Relaxed surfaces of AlTi4N3 (P63/mmc)

Miller indices refer to the conventional cell with roughly a = 3.0 Å, c = 23.4 Å. A slab's termination, or an adsorbate's site, needn't be the most stable one. Unless it was free, the lattice is the bulk crystal's, which may come from another functional.

A (10-10) slab (8 Al, 24 N and 32 Ti atoms), relaxed in r2SCAN:
64
Lattice="2.9799 0 0 0 23.405 0 0 0 29.3236" pbc="T T F"
Al 0 17.554 7.614
Ti 1.49 15.304 8.426
Ti 1.49 19.804 8.426
N 0 14.118 9.071
N 0 20.99 9.071
Ti 1.49 13.02 10.081
Al 1.49 17.554 10.05
Ti 1.49 22.088 10.081
N 0 11.727 10.794
N 0 23.381 10.794
Ti 0 15.362 10.856
Ti 0 19.745 10.856
Ti 1.49 1.095 11.736
Ti 1.49 10.607 11.736
N 1.49 14.195 11.717
N 1.49 20.912 11.717
N 0 2.437 12.403
N 0 9.266 12.403
Ti 0 13.018 12.583
Al 0 17.554 12.606
Ti 0 22.089 12.583
Ti 1.49 3.523 13.27
Ti 1.49 8.179 13.27
N 1.49 11.712 13.358
Ti 1.49 15.331 13.444
Ti 1.49 19.776 13.444
N 1.49 23.396 13.358
Al 0 5.851 14.088
Ti 0 1.246 14.252
Ti 0 10.456 14.252
N 0 14.199 14.316
N 0 20.909 14.316
N 1.49 2.496 15.007
N 1.49 9.206 15.007
Ti 1.49 12.949 15.072
Ti 1.49 22.159 15.072
Al 1.49 17.554 15.235
Ti 0 3.629 15.88
Ti 0 8.074 15.88
N 0 0.009 15.965
N 0 11.693 15.965
Ti 0 15.226 16.054
Ti 0 19.882 16.054
Ti 1.49 1.316 16.74
Al 1.49 5.851 16.718
Ti 1.49 10.387 16.74
N 1.49 14.139 16.921
N 1.49 20.968 16.921
N 0 2.493 17.606
N 0 9.21 17.606
Ti 0 12.798 17.587
Ti 0 22.31 17.587
N 1.49 0.024 18.53
Ti 1.49 3.66 18.467
Ti 1.49 8.043 18.467
N 1.49 11.678 18.53
Ti 0 1.317 19.243
Ti 0 10.385 19.243
Al 0 5.851 19.273
N 1.49 2.415 20.253
N 1.49 9.287 20.253
Ti 0 3.601 20.897
Ti 0 8.101 20.897
Al 1.49 5.851 21.71

A (10-10) slab with Al4Ti4 beyond the crystal's formula (12 Al, 24 N and 36 Ti atoms), relaxed in r2SCAN:
72
Lattice="2.9799 0 0 0 23.405 0 0 0 29.3236" pbc="T T F"
Al 2.938 17.554 7.574
Ti 1.449 15.29 8.37
Ti 1.449 19.818 8.37
N 2.938 14.098 9.012
N 2.938 21.01 9.012
Al 1.449 5.851 9.399
Ti 1.449 12.989 10.009
Al 1.449 17.554 10.009
Ti 1.449 22.119 10.009
N 2.938 0.009 10.739
N 2.938 11.693 10.739
Ti 2.938 15.321 10.798
Ti 2.938 19.786 10.798
Ti 2.938 3.792 10.854
Ti 2.938 7.911 10.854
Ti 1.449 1.182 11.584
Ti 1.449 10.52 11.584
N 1.449 14.143 11.655
N 1.449 20.965 11.655
Al 1.449 5.851 11.953
N 2.938 2.47 12.439
N 2.938 9.233 12.439
Ti 2.938 12.955 12.538
Al 2.938 17.554 12.514
Ti 2.938 22.153 12.538
N 1.449 0.02 13.329
N 1.449 11.683 13.329
Ti 1.449 3.572 13.393
Ti 1.449 8.131 13.393
Ti 1.449 15.297 13.363
Ti 1.449 19.811 13.363
Ti 2.938 1.256 14.176
Ti 2.938 10.446 14.176
N 2.938 14.142 14.238
N 2.938 20.966 14.238
Al 2.938 5.851 14.291
Al 1.449 17.554 15.033
N 1.449 2.439 15.085
N 1.449 9.263 15.085
Ti 1.449 12.959 15.148
Ti 1.449 22.149 15.148
Ti 2.938 15.274 15.931
Ti 2.938 19.833 15.931
Ti 2.938 3.594 15.961
Ti 2.938 8.108 15.961
N 2.938 11.722 15.995
N 2.938 23.385 15.995
Ti 1.449 1.252 16.785
Al 1.449 5.851 16.81
Ti 1.449 10.45 16.785
N 1.449 14.172 16.885
N 1.449 20.935 16.885
Al 2.938 17.554 17.371
N 2.938 2.44 17.669
N 2.938 9.262 17.669
Ti 2.938 12.885 17.739
Ti 2.938 22.223 17.739
Ti 1.449 3.619 18.526
Ti 1.449 8.084 18.526
Ti 1.449 15.494 18.469
Ti 1.449 19.613 18.469
N 1.449 11.712 18.585
N 1.449 23.396 18.585
Ti 2.938 1.286 19.314
Al 2.938 5.851 19.315
Ti 2.938 10.416 19.314
Al 2.938 17.554 19.925
N 1.449 2.395 20.311
N 1.449 9.307 20.311
Ti 2.938 3.587 20.954
Ti 2.938 8.115 20.954
Al 1.449 5.851 21.75

A (10-10) slab with N8Ti12 beyond the crystal's formula (6 Al, 26 N and 36 Ti atoms), relaxed in r2SCAN:
68
Lattice="2.9799 0 0 0 23.405 0 0 0 26.743" pbc="T T F"
Ti 0 12.987 7.567
Ti 0 22.12 7.567
N 1.49 11.785 8.181
N 1.49 23.322 8.181
Ti 1.49 15.36 8.261
Ti 1.49 19.748 8.261
N 0 14.303 9.119
N 0 20.804 9.119
Ti 0 1.077 9.162
Ti 0 10.626 9.162
N 1.49 2.408 9.796
N 1.49 9.295 9.796
Ti 1.49 13.065 9.968
Al 1.49 17.554 10.029
Ti 1.49 22.042 9.968
Ti 0 3.482 10.668
Ti 0 8.221 10.668
N 0 11.757 10.803
N 0 23.351 10.803
Ti 0 15.361 10.891
Ti 0 19.747 10.891
Al 1.49 5.851 11.484
Ti 1.49 1.232 11.645
Ti 1.49 10.471 11.645
N 1.49 14.216 11.738
N 1.49 20.891 11.738
N 0 2.452 12.442
N 0 9.251 12.442
Ti 0 12.971 12.557
Al 0 17.554 12.637
Ti 0 22.137 12.557
Ti 1.49 3.628 13.262
Ti 1.49 8.074 13.262
N 1.49 0 13.371
N 1.49 11.702 13.371
Ti 1.49 15.331 13.481
Ti 1.49 19.777 13.481
Al 0 5.851 14.106
Ti 0 1.268 14.186
Ti 0 10.434 14.186
N 0 14.154 14.3
N 0 20.953 14.3
N 1.49 2.514 15.005
N 1.49 9.189 15.005
Ti 1.49 12.934 15.098
Ti 1.49 22.173 15.098
Al 1.49 17.554 15.259
N 0 0.054 15.94
Ti 0 3.658 15.852
Ti 0 8.044 15.852
N 0 11.648 15.94
Ti 0 15.184 16.075
Ti 0 19.923 16.075
Al 1.49 5.851 16.714
Ti 1.49 1.363 16.775
Ti 1.49 10.34 16.775
N 1.49 14.11 16.947
N 1.49 20.997 16.947
N 0 2.601 17.624
N 0 9.102 17.624
Ti 0 12.779 17.581
Ti 0 22.328 17.581
Ti 1.49 3.657 18.482
Ti 1.49 8.045 18.482
N 1.49 0.083 18.562
N 1.49 11.62 18.562
Ti 0 1.285 19.176
Ti 0 10.418 19.176
